Relaxed structures from a DFT study of these cases:
- a 2-atom In cluster on Si(111), with one H on each top Si atom
- a single In adatom on Si(111), with one H on each top Si atom
- a 3-atom In cluster on Si(111), with one H on each top Si atom
- a 4-atom In cluster on Si(111), with one H on each top Si atom
- a 5-atom In cluster on Si(111), with one H on each top Si atom
- a 6-atom In cluster on Si(111), with one H on each top Si atom

They can include metastable forms and reference structures, such as a clean host or a free molecule. Learned potentials proposed many of the starting structures, and made any amorphous part.

A slab (H18In3Si54, net moment 1 μB), relaxed in r2SCAN+rVV10 with the first 27 atoms held:
75
Lattice="11.531 0 0 -5.7655 9.9861 0 0 0 28.5" pbc="T T F"
H 1.922 1.11 2
H 5.766 1.11 2
H 9.609 1.11 2
H 0 4.438 2
H 3.844 4.438 2
H 7.687 4.438 2
H -1.922 7.767 2
H 1.922 7.767 2
H 5.766 7.767 2
Si 1.922 1.11 3.496
Si 5.766 1.11 3.496
Si 9.609 1.11 3.496
Si 0 4.438 3.496
Si 3.844 4.438 3.496
Si 7.687 4.438 3.496
Si -1.922 7.767 3.496
Si 1.922 7.767 3.496
Si 5.766 7.767 3.496
Si 0 0 4.28
Si 3.844 0 4.28
Si 7.687 0 4.28
Si -1.922 3.329 4.28
Si 1.922 3.329 4.28
Si 5.766 3.329 4.28
Si -3.844 6.657 4.28
Si 0 6.657 4.28
Si 3.844 6.657 4.28
Si 3.831 0.009 6.644
Si 7.681 0.003 6.635
Si 1.922 3.322 6.641
Si 5.761 3.33 6.638
Si 9.6 3.321 6.625
Si -0.01 6.656 6.617
Si 3.842 6.657 6.635
Si 7.676 6.659 6.627
Si 5.759 9.983 6.637
Si -0.011 2.218 7.428
Si 7.678 2.223 7.436
Si -1.934 5.545 7.388
Si 5.76 5.549 7.438
Si 1.907 5.551 7.403
Si -3.855 8.874 7.441
Si -0.013 8.873 7.405
Si 3.832 8.877 7.432
Si 3.845 2.228 7.47
Si -1.958 5.535 9.723
Si 1.867 5.553 9.749
Si -0.04 2.215 9.782
Si 7.658 2.226 9.798
Si 5.745 5.543 9.801
Si -0.04 8.849 9.752
Si -3.879 8.859 9.802
Si 3.814 8.873 9.79
Si 3.801 2.213 9.854
Si 5.747 1.072 10.536
Si -0.05 4.442 10.529
Si 3.79 4.473 10.534
Si -1.956 7.735 10.537
Si 1.882 7.764 10.543
Si 1.869 1.095 10.556
Si 9.571 1.105 10.567
Si 7.672 4.447 10.568
Si 5.723 7.76 10.581
H 5.714 0.878 12.037
H -0.065 4.458 12.029
H 3.58 4.544 12.033
H -1.943 7.7 12.036
H 1.861 7.752 12.039
H 1.622 1.01 12.106
H 9.567 1.108 12.064
H 7.767 4.505 12.056
H 5.705 7.745 12.077
In 5.005 2.921 13.105
In 3.076 0.123 13.683
In 1.677 2.69 13.759

A slab (H18In3Si54, net moment 1 μB), relaxed in r2SCAN+rVV10 with the first 27 atoms held:
75
Lattice="11.531 0 0 -5.7655 9.9861 0 0 0 28.5" pbc="T T F"
H 1.922 1.11 2
H 5.766 1.11 2
H 9.609 1.11 2
H 0 4.438 2
H 3.844 4.438 2
H 7.687 4.438 2
H -1.922 7.767 2
H 1.922 7.767 2
H 5.766 7.767 2
Si 1.922 1.11 3.496
Si 5.766 1.11 3.496
Si 9.609 1.11 3.496
Si 0 4.438 3.496
Si 3.844 4.438 3.496
Si 7.687 4.438 3.496
Si -1.922 7.767 3.496
Si 1.922 7.767 3.496
Si 5.766 7.767 3.496
Si 0 0 4.28
Si 3.844 0 4.28
Si 7.687 0 4.28
Si -1.922 3.329 4.28
Si 1.922 3.329 4.28
Si 5.766 3.329 4.28
Si -3.844 6.657 4.28
Si 0 6.657 4.28
Si 3.844 6.657 4.28
Si 3.837 0.011 6.631
Si 7.685 0.001 6.634
Si 11.524 0.01 6.631
Si -1.919 3.325 6.634
Si 1.908 3.337 6.644
Si 5.753 3.329 6.631
Si 0.005 6.656 6.634
Si 3.832 6.659 6.631
Si 7.686 6.659 6.614
Si 3.827 2.229 7.442
Si 7.678 2.226 7.415
Si -1.928 5.552 7.398
Si 5.761 5.556 7.392
Si -3.853 8.876 7.393
Si -0.01 8.881 7.415
Si 3.84 8.879 7.43
Si -0.007 2.219 7.459
Si 1.918 5.555 7.46
Si -1.919 5.547 9.74
Si 5.765 5.556 9.73
Si -3.851 8.872 9.731
Si -0.005 2.25 9.845
Si 3.829 2.228 9.809
Si 7.66 2.245 9.766
Si 1.894 5.536 9.847
Si -0.036 8.888 9.766
Si 3.838 8.88 9.793
Si 1.911 1.081 10.547
Si 9.575 1.129 10.523
Si 3.863 4.461 10.549
Si 7.681 4.467 10.526
Si -1.95 7.759 10.526
Si 1.888 7.787 10.522
Si 5.769 7.764 10.526
Si 5.756 1.115 10.551
Si -0.027 4.454 10.641
H 1.947 0.941 12.046
H 5.771 1.106 12.047
H 9.514 1.114 12.037
H 4.006 4.499 12.046
H 7.667 4.478 12.023
H 5.801 7.745 12.023
H -1.965 7.764 12.023
H 1.872 7.851 12.037
H -0.5 4.726 12.098
In 1.099 3.823 13.326
In -0.238 0.965 13.642
In 2.894 6.419 13.649

A slab (H18In3Si54, net moment 3 μB), relaxed in r2SCAN+rVV10 with the first 27 atoms held:
75
Lattice="11.531 0 0 -5.7655 9.9861 0 0 0 28.5" pbc="T T F"
H 1.922 1.11 2
H 5.766 1.11 2
H 9.609 1.11 2
H 0 4.438 2
H 3.844 4.438 2
H 7.687 4.438 2
H -1.922 7.767 2
H 1.922 7.767 2
H 5.766 7.767 2
Si 1.922 1.11 3.496
Si 5.766 1.11 3.496
Si 9.609 1.11 3.496
Si 0 4.438 3.496
Si 3.844 4.438 3.496
Si 7.687 4.438 3.496
Si -1.922 7.767 3.496
Si 1.922 7.767 3.496
Si 5.766 7.767 3.496
Si 0 0 4.28
Si 3.844 0 4.28
Si 7.687 0 4.28
Si -1.922 3.329 4.28
Si 1.922 3.329 4.28
Si 5.766 3.329 4.28
Si -3.844 6.657 4.28
Si 0 6.657 4.28
Si 3.844 6.657 4.28
Si 3.839 0 6.631
Si 7.685 0.003 6.637
Si 11.529 0 6.631
Si 1.92 3.334 6.626
Si 5.765 3.331 6.634
Si 9.604 3.33 6.634
Si -0.001 6.658 6.636
Si 3.838 6.659 6.636
Si 7.684 6.66 6.632
Si -0.001 2.222 7.411
Si 3.836 2.222 7.412
Si 7.682 2.222 7.437
Si 1.917 5.547 7.437
Si -1.927 5.552 7.426
Si 5.76 5.553 7.425
Si -3.849 8.879 7.43
Si -0.007 8.881 7.428
Si 3.84 8.881 7.43
Si -0.003 2.225 9.759
Si 3.831 2.225 9.76
Si 7.678 2.226 9.797
Si 1.912 5.544 9.803
Si -1.933 5.553 9.78
Si 5.758 5.555 9.779
Si -3.852 8.883 9.787
Si -0.018 8.892 9.786
Si 3.843 8.894 9.79
Si 1.912 1.121 10.543
Si 3.843 4.436 10.547
Si 1.91 7.78 10.519
Si 5.743 1.127 10.553
Si 9.611 1.131 10.553
Si -0.022 4.434 10.55
Si 7.675 4.449 10.556
Si -1.934 7.771 10.556
Si 5.756 7.772 10.557
H 1.909 1.137 12.04
H 5.694 1.147 12.048
H 9.656 1.155 12.049
H -0.048 4.407 12.047
H 3.867 4.41 12.044
H 1.9 7.793 12.041
H 7.672 4.458 12.052
H -1.929 7.773 12.053
H 5.749 7.772 12.054
In 1.95 6.135 13.896
In 1.941 9.495 13.876
In 2.073 7.826 16.295

A slab (H18In3Si54, net moment 1 μB), relaxed in r2SCAN+rVV10 with the first 27 atoms held:
75
Lattice="11.531 0 0 -5.7655 9.9861 0 0 0 28.5" pbc="T T F"
H 1.922 1.11 2
H 5.766 1.11 2
H 9.609 1.11 2
H 0 4.438 2
H 3.844 4.438 2
H 7.687 4.438 2
H -1.922 7.767 2
H 1.922 7.767 2
H 5.766 7.767 2
Si 1.922 1.11 3.496
Si 5.766 1.11 3.496
Si 9.609 1.11 3.496
Si 0 4.438 3.496
Si 3.844 4.438 3.496
Si 7.687 4.438 3.496
Si -1.922 7.767 3.496
Si 1.922 7.767 3.496
Si 5.766 7.767 3.496
Si 0 0 4.28
Si 3.844 0 4.28
Si 7.687 0 4.28
Si -1.922 3.329 4.28
Si 1.922 3.329 4.28
Si 5.766 3.329 4.28
Si -3.844 6.657 4.28
Si 0 6.657 4.28
Si 3.844 6.657 4.28
Si 7.692 0.004 6.617
Si 1.929 3.323 6.629
Si 5.764 3.33 6.636
Si 9.608 3.322 6.617
Si -3.839 6.67 6.639
Si 0.01 6.651 6.618
Si 3.852 6.654 6.629
Si -5.749 9.977 6.628
Si -1.93 9.976 6.639
Si -0.002 2.214 7.385
Si 3.846 2.209 7.428
Si 7.687 2.219 7.409
Si -1.913 5.541 7.378
Si 1.93 5.543 7.409
Si 5.776 5.551 7.427
Si 0.01 8.873 7.379
Si 3.847 8.881 7.385
Si -3.842 8.876 7.486
Si -0.004 2.219 9.724
Si -1.893 5.527 9.718
Si 0.032 8.862 9.719
Si 3.842 8.88 9.724
Si 3.85 2.216 9.79
Si 7.698 2.213 9.765
Si 1.933 5.541 9.759
Si 5.772 5.544 9.789
Si -3.81 8.857 9.89
Si 1.906 1.127 10.53
Si 5.778 1.078 10.502
Si 9.623 1.102 10.511
Si 0.014 4.424 10.511
Si 7.721 4.444 10.502
Si -1.853 7.727 10.503
Si 1.942 7.762 10.511
Si 5.743 7.772 10.529
Si 3.846 4.437 10.551
H 5.825 1.063 12.019
H 9.639 1.092 12.007
H 1.815 1.284 12.027
H -0.009 4.417 12.007
H 7.757 4.41 12.018
H 3.821 4.453 12.045
H -1.464 7.499 11.988
H 1.937 7.785 12.008
H 5.561 7.771 12.027
In -2.89 8.323 13.264
In 3.926 1.178 13.526
In 6.7 5.996 13.527

A slab (H18In3Si54, net moment 3 μB), relaxed in r2SCAN+rVV10 with the first 27 atoms held:
75
Lattice="11.531 0 0 -5.7655 9.9861 0 0 0 28.5" pbc="T T F"
H 1.922 1.11 2
H 5.766 1.11 2
H 9.609 1.11 2
H 0 4.438 2
H 3.844 4.438 2
H 7.687 4.438 2
H -1.922 7.767 2
H 1.922 7.767 2
H 5.766 7.767 2
Si 1.922 1.11 3.496
Si 5.766 1.11 3.496
Si 9.609 1.11 3.496
Si 0 4.438 3.496
Si 3.844 4.438 3.496
Si 7.687 4.438 3.496
Si -1.922 7.767 3.496
Si 1.922 7.767 3.496
Si 5.766 7.767 3.496
Si 0 0 4.28
Si 3.844 0 4.28
Si 7.687 0 4.28
Si -1.922 3.329 4.28
Si 1.922 3.329 4.28
Si 5.766 3.329 4.28
Si -3.844 6.657 4.28
Si 0 6.657 4.28
Si 3.844 6.657 4.28
Si 7.687 0.001 6.632
Si 1.922 3.331 6.62
Si 5.769 3.329 6.629
Si 9.606 3.329 6.629
Si -3.843 6.659 6.628
Si 0.001 6.657 6.632
Si 3.843 6.658 6.632
Si -1.923 9.984 6.627
Si 5.765 9.983 6.628
Si 0.003 2.22 7.396
Si 3.841 2.22 7.395
Si 7.687 2.218 7.427
Si -1.923 5.549 7.413
Si 1.922 5.544 7.417
Si 5.766 5.549 7.413
Si -3.844 8.876 7.417
Si -0.002 8.878 7.418
Si 3.844 8.877 7.42
Si 0.008 2.221 9.739
Si 3.838 2.22 9.738
Si 7.688 2.218 9.786
Si -1.923 5.549 9.763
Si 1.923 5.538 9.776
Si 5.769 5.549 9.763
Si -3.844 8.878 9.771
Si -0.011 8.884 9.773
Si 3.853 8.884 9.777
Si 1.923 1.116 10.517
Si 5.75 1.121 10.526
Si 9.626 1.122 10.526
Si -0.008 4.431 10.52
Si 3.853 4.429 10.518
Si 7.688 4.442 10.532
Si -1.925 7.764 10.534
Si 1.919 7.77 10.495
Si 5.768 7.764 10.536
H 1.922 1.13 12.013
H 5.689 1.145 12.021
H 9.691 1.148 12.021
H -0.026 4.406 12.017
H 3.875 4.403 12.015
H 7.688 4.451 12.028
H 1.909 7.741 12.018
H -1.92 7.763 12.031
H 5.766 7.761 12.033
In 1.964 9.553 13.752
In 1.994 6.138 13.909
In 2.201 7.96 16.216

A slab (H18In3Si54, net moment 3 μB), relaxed in r2SCAN+rVV10 with the first 27 atoms held:
75
Lattice="11.531 0 0 -5.7655 9.9861 0 0 0 28.5" pbc="T T F"
H 1.922 1.11 2
H 5.766 1.11 2
H 9.609 1.11 2
H 0 4.438 2
H 3.844 4.438 2
H 7.687 4.438 2
H -1.922 7.767 2
H 1.922 7.767 2
H 5.766 7.767 2
Si 1.922 1.11 3.496
Si 5.766 1.11 3.496
Si 9.609 1.11 3.496
Si 0 4.438 3.496
Si 3.844 4.438 3.496
Si 7.687 4.438 3.496
Si -1.922 7.767 3.496
Si 1.922 7.767 3.496
Si 5.766 7.767 3.496
Si 0 0 4.28
Si 3.844 0 4.28
Si 7.687 0 4.28
Si -1.922 3.329 4.28
Si 1.922 3.329 4.28
Si 5.766 3.329 4.28
Si -3.844 6.657 4.28
Si 0 6.657 4.28
Si 3.844 6.657 4.28
Si 3.842 -0.001 6.624
Si 11.528 -0.001 6.629
Si -1.921 3.329 6.625
Si 1.924 3.328 6.623
Si 5.765 3.333 6.628
Si 0.001 6.658 6.625
Si 3.848 6.659 6.632
Si 7.685 6.655 6.631
Si 1.922 9.983 6.625
Si 0.003 2.221 7.409
Si 3.845 2.217 7.408
Si 7.686 2.217 7.4
Si -1.919 5.549 7.411
Si 1.924 5.547 7.407
Si 5.767 5.548 7.437
Si -3.845 8.876 7.414
Si -0.002 8.878 7.41
Si 3.842 8.878 7.427
Si 7.688 2.216 9.742
Si 0.007 2.225 9.755
Si 3.846 2.213 9.755
Si -1.911 5.549 9.757
Si 1.926 5.546 9.754
Si 5.774 5.544 9.803
Si -3.837 8.882 9.764
Si -0.007 8.881 9.757
Si 3.84 8.887 9.788
Si 1.923 1.113 10.527
Si 5.771 1.113 10.522
Si 9.613 1.132 10.521
Si 0.008 4.44 10.526
Si 3.838 4.428 10.525
Si 7.712 4.424 10.522
Si -1.92 7.765 10.53
Si 1.911 7.764 10.514
Si 5.77 7.778 10.532
H 1.924 1.114 12.023
H 5.769 1.119 12.017
H 9.606 1.172 12.015
H 0.015 4.442 12.021
H 3.804 4.404 12.024
H 7.756 4.383 12.016
H 1.884 7.744 12.017
H -1.916 7.766 12.025
H 5.802 7.819 12.043
In 5.692 5.826 13.827
In 3.702 8.584 13.88
In 3.4 6.232 15.583

A slab (H18In3Si54, net moment 1 μB), relaxed in r2SCAN+rVV10 with the first 27 atoms held:
75
Lattice="11.531 0 0 -5.7655 9.9861 0 0 0 28.5" pbc="T T F"
H 1.922 1.11 2
H 5.766 1.11 2
H 9.609 1.11 2
H 0 4.438 2
H 3.844 4.438 2
H 7.687 4.438 2
H -1.922 7.767 2
H 1.922 7.767 2
H 5.766 7.767 2
Si 1.922 1.11 3.496
Si 5.766 1.11 3.496
Si 9.609 1.11 3.496
Si 0 4.438 3.496
Si 3.844 4.438 3.496
Si 7.687 4.438 3.496
Si -1.922 7.767 3.496
Si 1.922 7.767 3.496
Si 5.766 7.767 3.496
Si 0 0 4.28
Si 3.844 0 4.28
Si 7.687 0 4.28
Si -1.922 3.329 4.28
Si 1.922 3.329 4.28
Si 5.766 3.329 4.28
Si -3.844 6.657 4.28
Si 0 6.657 4.28
Si 3.844 6.657 4.28
Si -1.928 3.338 6.625
Si 1.922 3.333 6.628
Si 5.765 3.33 6.629
Si -3.839 6.659 6.632
Si -0.004 6.657 6.632
Si 3.842 6.654 6.63
Si -5.756 9.977 6.623
Si -1.921 9.981 6.631
Si 1.917 9.984 6.63
Si -0.007 2.215 7.371
Si 3.843 2.218 7.408
Si 7.687 2.218 7.408
Si 5.768 5.549 7.414
Si -1.923 5.552 7.435
Si 1.918 5.551 7.424
Si -3.837 8.872 7.434
Si -0.002 8.873 7.425
Si 3.847 8.878 7.397
Si -0.013 2.215 9.704
Si 3.854 8.882 9.742
Si 3.838 2.227 9.76
Si 7.692 2.228 9.76
Si 1.915 5.549 9.783
Si 5.769 5.548 9.767
Si -1.924 5.592 9.795
Si -3.791 8.85 9.798
Si -0.04 8.847 9.782
Si 1.902 1.112 10.477
Si 5.766 1.097 10.483
Si 9.614 1.11 10.506
Si -0.015 4.415 10.496
Si 3.845 4.444 10.53
Si 7.694 4.445 10.532
Si 1.927 7.786 10.506
Si 5.774 7.773 10.512
Si -1.905 7.761 10.729
H 5.767 1.123 12.001
H 9.639 1.116 12.002
H 1.858 1.184 11.977
H -0.005 4.31 11.99
H 3.851 4.434 12.028
H 7.674 4.43 12.029
H 1.964 7.811 12.008
H 5.736 7.763 12.014
In -0.443 6.903 13.287
In -3.059 8.2 13.355
H -0.988 8.953 13.582
In 4.015 0.947 13.743

A slab (H18In3Si54), relaxed in PBEsol with the first 27 atoms held:
75
Lattice="11.531 0 0 -5.7655 9.9861 0 0 0 28.5" pbc="T T F"
H 1.922 1.11 2
H 5.766 1.11 2
H 9.609 1.11 2
H 0 4.438 2
H 3.844 4.438 2
H 7.687 4.438 2
H -1.922 7.767 2
H 1.922 7.767 2
H 5.766 7.767 2
Si 1.922 1.11 3.496
Si 5.766 1.11 3.496
Si 9.609 1.11 3.496
Si 0 4.438 3.496
Si 3.844 4.438 3.496
Si 7.687 4.438 3.496
Si -1.922 7.767 3.496
Si 1.922 7.767 3.496
Si 5.766 7.767 3.496
Si 0 0 4.28
Si 3.844 0 4.28
Si 7.687 0 4.28
Si -1.922 3.329 4.28
Si 1.922 3.329 4.28
Si 5.766 3.329 4.28
Si -3.844 6.657 4.28
Si 0 6.657 4.28
Si 3.844 6.657 4.28
Si 7.694 0.009 6.605
Si 1.935 3.32 6.628
Si 5.759 3.333 6.64
Si 9.605 3.318 6.605
Si 0.014 6.649 6.611
Si -3.837 6.662 6.638
Si 3.858 6.651 6.628
Si -5.746 9.975 6.628
Si -1.923 9.978 6.638
Si -0.001 2.216 7.348
Si -1.906 5.536 7.342
Si 0.019 8.868 7.342
Si 3.846 8.88 7.348
Si 3.849 2.206 7.437
Si 7.688 2.219 7.38
Si 1.936 5.54 7.392
Si 5.78 5.55 7.437
Si -3.828 8.867 7.467
Si -0.039 2.244 9.677
Si 7.694 2.215 9.724
Si -1.893 5.508 9.671
Si 1.929 5.544 9.735
Si 0.049 8.871 9.671
Si 3.803 8.898 9.676
Si 3.85 2.223 9.816
Si 5.766 5.54 9.816
Si -3.832 8.87 9.869
Si -1.836 7.717 10.393
Si 1.868 1.146 10.475
Si 5.794 1.069 10.478
Si 9.613 1.108 10.472
Si 0.012 4.428 10.478
Si 7.737 4.434 10.478
Si 1.937 7.762 10.477
Si 5.707 7.795 10.475
Si 3.829 4.447 10.559
H -1.582 7.573 11.915
H 5.922 1.02 11.999
H 9.633 1.096 11.982
H 1.673 1.352 11.978
H 7.845 4.347 11.999
H -0.025 4.417 11.986
H 1.928 7.8 11.986
H 5.431 7.862 11.978
H 3.783 4.473 12.067
In -3.244 8.529 12.869
In 3.777 1.385 13.097
In 6.452 6.021 13.097

A slab (H18In3Si54), relaxed in rev-vdW-DF2 with the first 27 atoms held:
75
Lattice="11.531 0 0 -5.7655 9.9861 0 0 0 28.5" pbc="T T F"
H 1.922 1.11 2
H 5.766 1.11 2
H 9.609 1.11 2
H 0 4.438 2
H 3.844 4.438 2
H 7.687 4.438 2
H -1.922 7.767 2
H 1.922 7.767 2
H 5.766 7.767 2
Si 1.922 1.11 3.496
Si 5.766 1.11 3.496
Si 9.609 1.11 3.496
Si 0 4.438 3.496
Si 3.844 4.438 3.496
Si 7.687 4.438 3.496
Si -1.922 7.767 3.496
Si 1.922 7.767 3.496
Si 5.766 7.767 3.496
Si 0 0 4.28
Si 3.844 0 4.28
Si 7.687 0 4.28
Si -1.922 3.329 4.28
Si 1.922 3.329 4.28
Si 5.766 3.329 4.28
Si -3.844 6.657 4.28
Si 0 6.657 4.28
Si 3.844 6.657 4.28
Si 7.695 0.004 6.623
Si 1.933 3.321 6.637
Si 5.765 3.329 6.645
Si 9.61 3.32 6.623
Si -3.836 6.667 6.648
Si 0.013 6.65 6.625
Si 3.856 6.652 6.637
Si -5.746 9.975 6.636
Si -1.926 9.975 6.648
Si 0.001 2.213 7.397
Si 3.85 2.208 7.446
Si 7.691 2.217 7.418
Si -1.909 5.538 7.39
Si 1.933 5.542 7.422
Si 5.779 5.548 7.446
Si 0.015 8.87 7.389
Si 3.849 8.879 7.397
Si -3.836 8.872 7.498
Si -0.002 2.217 9.743
Si -1.888 5.516 9.736
Si 0.043 8.862 9.735
Si 3.844 8.88 9.743
Si 3.86 2.214 9.817
Si 7.707 2.208 9.779
Si 1.938 5.539 9.778
Si 5.779 5.538 9.818
Si -3.808 8.857 9.905
Si 5.79 1.074 10.528
Si 9.628 1.098 10.539
Si 0.021 4.418 10.539
Si 7.73 4.434 10.529
Si -1.842 7.72 10.51
Si 1.949 7.759 10.539
Si 1.911 1.127 10.556
Si 3.849 4.436 10.582
Si 5.745 7.77 10.556
H 9.642 1.091 12.047
H -0.003 4.413 12.047
H -1.51 7.53 12.01
H 1.94 7.784 12.046
H 5.877 1.044 12.053
H 1.814 1.28 12.064
H 7.799 4.375 12.053
H 3.821 4.451 12.088
H 5.563 7.778 12.064
In -2.972 8.384 13.322
In 6.635 5.934 13.549
In 3.951 1.295 13.553

A slab (H18In3Si54, net moment 3 μB), relaxed in PBEsol with the first 27 atoms held:
75
Lattice="11.531 0 0 -5.7655 9.9861 0 0 0 28.5" pbc="T T F"
H 1.922 1.11 2
H 5.766 1.11 2
H 9.609 1.11 2
H 0 4.438 2
H 3.844 4.438 2
H 7.687 4.438 2
H -1.922 7.767 2
H 1.922 7.767 2
H 5.766 7.767 2
Si 1.922 1.11 3.496
Si 5.766 1.11 3.496
Si 9.609 1.11 3.496
Si 0 4.438 3.496
Si 3.844 4.438 3.496
Si 7.687 4.438 3.496
Si -1.922 7.767 3.496
Si 1.922 7.767 3.496
Si 5.766 7.767 3.496
Si 0 0 4.28
Si 3.844 0 4.28
Si 7.687 0 4.28
Si -1.922 3.329 4.28
Si 1.922 3.329 4.28
Si 5.766 3.329 4.28
Si -3.844 6.657 4.28
Si 0 6.657 4.28
Si 3.844 6.657 4.28
Si 1.923 3.324 6.606
Si 5.772 3.326 6.628
Si 9.602 3.326 6.628
Si -3.844 6.657 6.627
Si -0.004 6.662 6.626
Si 3.848 6.662 6.627
Si -1.921 9.984 6.624
Si 1.922 9.983 6.637
Si 5.762 9.983 6.625
Si 0.003 2.221 7.38
Si 3.841 2.221 7.383
Si 7.687 2.213 7.435
Si -1.923 5.547 7.409
Si 1.922 5.54 7.365
Si 5.766 5.547 7.409
Si -3.844 8.877 7.408
Si -0.003 8.878 7.427
Si 3.845 8.877 7.434
Si 0.014 2.228 9.717
Si 3.834 2.226 9.721
Si 1.922 5.526 9.695
Si 7.687 2.216 9.8
Si -1.92 5.545 9.757
Si 5.764 5.546 9.757
Si -3.845 8.88 9.757
Si -0.012 8.879 9.791
Si 3.85 8.877 9.803
Si 1.923 1.118 10.497
Si 5.74 1.123 10.529
Si 9.637 1.128 10.524
Si 0.009 4.437 10.495
Si 3.835 4.437 10.495
Si 7.687 4.445 10.525
Si 1.915 7.737 10.478
Si -1.934 7.76 10.526
Si 5.776 7.759 10.531
H 1.921 1.138 12.004
H 5.607 1.194 12.034
H 9.78 1.211 12.029
H 0.05 4.442 12.005
H 3.793 4.448 12.006
H 7.687 4.464 12.033
H 1.892 7.369 11.994
H -1.941 7.755 12.035
H 5.789 7.751 12.039
In 1.988 9.664 12.918
In 2.141 6.434 14.062
In 2.229 8.914 15.765

A slab (H18In3Si54, net moment 3 μB), relaxed in rev-vdW-DF2 with the first 27 atoms held:
75
Lattice="11.531 0 0 -5.7655 9.9861 0 0 0 28.5" pbc="T T F"
H 1.922 1.11 2
H 5.766 1.11 2
H 9.609 1.11 2
H 0 4.438 2
H 3.844 4.438 2
H 7.687 4.438 2
H -1.922 7.767 2
H 1.922 7.767 2
H 5.766 7.767 2
Si 1.922 1.11 3.496
Si 5.766 1.11 3.496
Si 9.609 1.11 3.496
Si 0 4.438 3.496
Si 3.844 4.438 3.496
Si 7.687 4.438 3.496
Si -1.922 7.767 3.496
Si 1.922 7.767 3.496
Si 5.766 7.767 3.496
Si 0 0 4.28
Si 3.844 0 4.28
Si 7.687 0 4.28
Si -1.922 3.329 4.28
Si 1.922 3.329 4.28
Si 5.766 3.329 4.28
Si -3.844 6.657 4.28
Si 0 6.657 4.28
Si 3.844 6.657 4.28
Si 7.688 0 6.642
Si 1.922 3.331 6.626
Si 5.769 3.329 6.637
Si 9.606 3.329 6.638
Si -3.843 6.658 6.636
Si 0.001 6.658 6.639
Si 3.843 6.658 6.639
Si -1.922 9.984 6.634
Si 5.766 9.984 6.635
Si 0.004 2.22 7.411
Si 3.841 2.219 7.41
Si 7.688 2.217 7.444
Si -1.922 5.549 7.43
Si 1.922 5.544 7.429
Si 5.767 5.549 7.43
Si -3.844 8.876 7.434
Si -0.001 8.877 7.435
Si 3.845 8.877 7.438
Si 0.01 2.221 9.76
Si 3.836 2.219 9.76
Si 7.688 2.217 9.809
Si -1.923 5.548 9.788
Si 1.923 5.54 9.793
Si 5.769 5.548 9.787
Si -3.844 8.877 9.794
Si -0.01 8.882 9.798
Si 3.853 8.881 9.802
Si 1.923 1.115 10.548
Si -0.005 4.43 10.548
Si 3.852 4.429 10.545
Si 1.92 7.769 10.534
Si 5.749 1.12 10.555
Si 9.628 1.121 10.554
Si 7.688 4.44 10.564
Si -1.925 7.764 10.566
Si 5.769 7.763 10.568
H 1.923 1.131 12.055
H 5.689 1.142 12.062
H 9.689 1.145 12.062
H -0.014 4.409 12.057
H 3.863 4.407 12.054
H 7.688 4.45 12.072
H 1.912 7.723 12.068
H -1.921 7.763 12.074
H 5.768 7.76 12.076
In 1.97 9.642 13.763
In 2.006 6.079 13.971
In 2.182 8.01 16.278

A slab (H18In4Si54), relaxed in r2SCAN+rVV10 with the first 27 atoms held:
76
Lattice="11.531 0 0 -5.7655 9.9861 0 0 0 28.5" pbc="T T F"
H 1.922 1.11 2
H 5.766 1.11 2
H 9.609 1.11 2
H 0 4.438 2
H 3.844 4.438 2
H 7.687 4.438 2
H -1.922 7.767 2
H 1.922 7.767 2
H 5.766 7.767 2
Si 1.922 1.11 3.496
Si 5.766 1.11 3.496
Si 9.609 1.11 3.496
Si 0 4.438 3.496
Si 3.844 4.438 3.496
Si 7.687 4.438 3.496
Si -1.922 7.767 3.496
Si 1.922 7.767 3.496
Si 5.766 7.767 3.496
Si 0 0 4.28
Si 3.844 0 4.28
Si 7.687 0 4.28
Si -1.922 3.329 4.28
Si 1.922 3.329 4.28
Si 5.766 3.329 4.28
Si -3.844 6.657 4.28
Si 0 6.657 4.28
Si 3.844 6.657 4.28
Si 3.834 0.009 6.628
Si 7.688 0.009 6.632
Si 11.525 0.007 6.629
Si -1.925 3.334 6.636
Si 1.915 3.338 6.633
Si 5.761 3.335 6.636
Si -0.003 6.656 6.636
Si 3.833 6.66 6.639
Si 7.682 6.659 6.637
Si -0.005 2.225 7.427
Si 3.834 2.228 7.427
Si 7.681 2.228 7.434
Si -1.928 5.553 7.438
Si 5.756 5.556 7.437
Si -3.853 8.884 7.421
Si -0.009 8.886 7.399
Si 3.84 8.884 7.427
Si 1.911 5.551 7.452
Si -0.008 8.892 9.746
Si 0.001 2.229 9.776
Si 3.827 2.235 9.783
Si 7.688 2.238 9.793
Si -1.93 5.548 9.799
Si 1.91 5.55 9.82
Si 5.755 5.558 9.795
Si -3.862 8.893 9.777
Si 3.85 8.889 9.782
Si 5.753 1.117 10.519
Si 9.608 1.122 10.547
Si -1.927 7.789 10.507
Si 1.907 7.796 10.507
Si 1.913 1.12 10.563
Si -0.017 4.435 10.576
Si 3.839 4.446 10.578
Si 7.672 4.455 10.579
Si 5.76 7.776 10.571
H 5.773 1.12 12.038
H -1.962 7.851 12.024
H 1.81 8.027 12.03
H 1.908 1.121 12.059
H 9.596 1.097 12.055
H -0.027 4.418 12.074
H 3.847 4.423 12.074
H 7.67 4.456 12.074
H 5.768 7.789 12.066
In 1.643 6.723 13.82
In 2.521 9.54 13.932
In -1.205 7.574 14.135
In 5.473 0.429 14.244
